Relaxed structures from a DFT study of the ligand transfer F* + SiCl4 → Cl* + SiFCl3, which hands Cl to a top Hf atom (originally bonded to 6 F) on amorphous HfF4

They can include metastable forms and reference structures, such as a clean host or a free molecule. Learned potentials proposed many of the starting structures, and made any amorphous part.

A slab (Cl4F84Hf21Si), relaxed in r2SCAN+rVV10 with the first 41 atoms held:
110
Lattice="11.8 0 0 0 11.8 0 0 0 27.5" pbc="T T F"
F 5.717 9.584 6
F 1.492 7.548 6.907
F 9.397 2.659 7.144
F 1.214 11.111 7.293
F 5.964 4.958 7.647
F 2.848 3.16 7.697
F 9.274 11.02 7.718
F 5.382 11.571 7.737
F 3.58 6.214 7.822
F 3.494 8.928 7.803
Hf 5.394 9.531 7.841
F 5.854 7.575 8.051
F 11.416 1.073 8.326
F 5.754 2.096 8.572
F 0.294 3.442 8.555
F 7.288 9.639 8.612
F 8.407 6.707 8.658
Hf 2.073 7.484 8.687
Hf 10.201 2.698 8.822
F 10.072 4.825 8.817
F 11.653 7.276 8.796
F 3.118 0.094 8.944
F 1.584 5.478 9.087
Hf 5.205 5.897 9.073
Hf 1.021 11.507 9.11
F 1.482 9.423 9.271
Hf 2.189 3.504 9.42
Hf 8.826 10.73 9.517
Hf 5.036 0.693 9.615
F 9.318 0.978 9.594
F 9.474 8.8 9.646
Hf 9.971 6.732 9.745
F 4.931 10.3 9.732
F 11.016 10.793 9.744
F 8.427 3.249 9.844
F 3.878 7.447 9.807
F 1.375 1.622 9.867
F 7.02 11.754 9.894
F 3.743 4.77 10.005
F 3.712 2.307 10.123
F 6.196 4.356 10.172
F 6.273 6.847 10.535
F 10.863 2.78 10.873
F 1.661 7.322 10.865
F 10.913 5.335 10.999
F 1.727 11.214 11.131
F 6.023 1.928 11.166
F 11.092 7.782 11.232
F 1.291 3.809 11.307
F 8.684 6.655 11.335
F 4.154 0.239 11.477
Hf 7.343 3.404 11.54
F 7.388 8.908 11.532
F 9.02 11.038 11.599
F 8.416 1.657 12.006
F 11.283 0.411 12.081
F 9.149 4.094 12.216
F 6.876 5.179 12.38
Hf 11.333 3.989 12.483
Hf 6.97 7.286 12.493
F 2.307 9.223 12.495
Hf 0.8 7.778 12.629
F 4.938 7.166 12.651
F 0.618 5.715 12.838
F 11.57 9.58 12.828
Hf 2.894 11.148 12.794
F 4.644 10.097 12.872
F 2.373 1.358 13.042
Hf 9.682 0.486 13.105
F 4.178 4.448 13.293
F 10.519 2.384 13.447
F 6.773 2.956 13.496
F 2.517 6.928 13.542
F 10.854 7.349 13.634
F 1.105 3.382 13.749
F 4.609 1.484 13.809
F 8.454 6.953 13.87
F 6.686 8.81 13.931
F 9.482 10.441 14.042
F 6.563 11.534 13.968
F 1.287 11.048 14.066
F 10.437 4.858 14.209
Hf 3.083 2.891 14.321
F 6.136 6.23 14.481
Hf 4.164 6.261 14.529
F 8.373 1.252 14.579
F 10.978 0.284 14.742
F 0.944 8.524 14.675
F 3.587 11.001 14.79
F 4.256 8.384 14.875
Hf 5.431 10.069 14.91
Hf 11.416 10.073 14.915
Hf 6.377 1.648 15.042
F 2.786 4.735 15.171
Hf 9.966 6.528 15.319
F 4.895 3.093 15.455
F 10.176 8.563 15.716
F 2.48 1.953 15.817
F 5.522 0.125 16.07
F 11.543 6.214 16.302
F 4.259 6.347 16.401
F 8.605 5.941 16.475
F 6.234 9.449 16.493
F 7.114 2.353 16.614
F 0.279 10.387 16.638
Cl 10.426 2.634 16.841
Cl 9.005 11.443 17.281
Si 9.894 1.242 18.212
Cl 11.54 0.586 19.166
Cl 8.584 2.019 19.526

A slab (Cl4F84Hf21Si), relaxed in r2SCAN+rVV10 with the first 41 atoms held:
110
Lattice="11.8 0 0 0 11.8 0 0 0 27.5" pbc="T T F"
F 5.717 9.584 6
F 1.492 7.548 6.907
F 9.397 2.659 7.144
F 1.214 11.111 7.293
F 5.964 4.958 7.647
F 2.848 3.16 7.697
F 9.274 11.02 7.718
F 5.382 11.571 7.737
F 3.58 6.214 7.822
F 3.494 8.928 7.803
Hf 5.394 9.531 7.841
F 5.854 7.575 8.051
F 11.416 1.073 8.326
F 5.754 2.096 8.572
F 0.294 3.442 8.555
F 7.288 9.639 8.612
F 8.407 6.707 8.658
Hf 2.073 7.484 8.687
Hf 10.201 2.698 8.822
F 10.072 4.825 8.817
F 11.653 7.276 8.796
F 3.118 0.094 8.944
F 1.584 5.478 9.087
Hf 5.205 5.897 9.073
Hf 1.021 11.507 9.11
F 1.482 9.423 9.271
Hf 2.189 3.504 9.42
Hf 8.826 10.73 9.517
Hf 5.036 0.693 9.615
F 9.318 0.978 9.594
F 9.474 8.8 9.646
Hf 9.971 6.732 9.745
F 4.931 10.3 9.732
F 11.016 10.793 9.744
F 8.427 3.249 9.844
F 3.878 7.447 9.807
F 1.375 1.622 9.867
F 7.02 11.754 9.894
F 3.743 4.77 10.005
F 3.712 2.307 10.123
F 6.196 4.356 10.172
F 6.27 6.859 10.528
F 10.866 2.771 10.877
F 1.661 7.31 10.866
F 10.922 5.335 10.998
F 1.721 11.224 11.12
F 6.029 1.936 11.172
F 11.094 7.779 11.233
F 1.294 3.805 11.308
F 8.683 6.672 11.33
F 4.174 0.221 11.487
Hf 7.348 3.412 11.543
F 7.388 8.932 11.512
F 9.034 11.045 11.6
F 8.42 1.659 12.02
F 11.303 0.405 12.119
F 9.158 4.1 12.202
F 6.887 5.2 12.362
Hf 11.332 3.986 12.483
Hf 6.956 7.317 12.482
F 2.283 9.223 12.477
F 4.916 7.176 12.636
Hf 0.801 7.769 12.629
F 0.633 5.704 12.84
F 11.573 9.57 12.829
Hf 2.888 11.143 12.782
F 4.593 10.042 12.912
Hf 9.684 0.485 13.116
F 2.385 1.351 13.055
F 4.209 4.469 13.301
F 10.504 2.387 13.461
F 6.842 2.997 13.519
F 2.522 6.947 13.56
F 10.867 7.334 13.64
F 4.652 1.626 13.734
F 1.101 3.371 13.746
F 8.457 7.021 13.845
F 6.626 8.843 13.899
F 9.495 10.426 14.043
F 6.466 11.556 13.958
F 1.303 11.02 14.105
F 10.422 4.866 14.194
Hf 3.085 2.906 14.323
F 6.165 6.274 14.434
Hf 4.186 6.261 14.506
F 8.358 1.174 14.605
F 0.942 8.517 14.691
F 3.64 11.201 14.724
F 10.961 0.278 14.774
F 4.262 8.378 14.947
Hf 11.416 10.064 14.915
Hf 6.371 1.683 15.039
Hf 5.406 10.088 14.965
F 2.772 4.762 15.145
Hf 9.928 6.529 15.304
F 4.874 3.104 15.496
F 10.166 8.551 15.707
F 2.487 1.955 15.813
F 5.556 0.18 16.11
F 11.466 6.174 16.339
F 8.534 5.936 16.417
F 4.387 6.245 16.375
F 6.5 9.543 16.401
F 7.161 2.428 16.564
F 0.149 10.381 16.685
Cl 3.522 10.28 17.448
Cl 1.879 7.454 17.89
Si 3.215 8.699 18.732
Cl 4.973 7.802 19.091
Cl 2.456 9.481 20.429
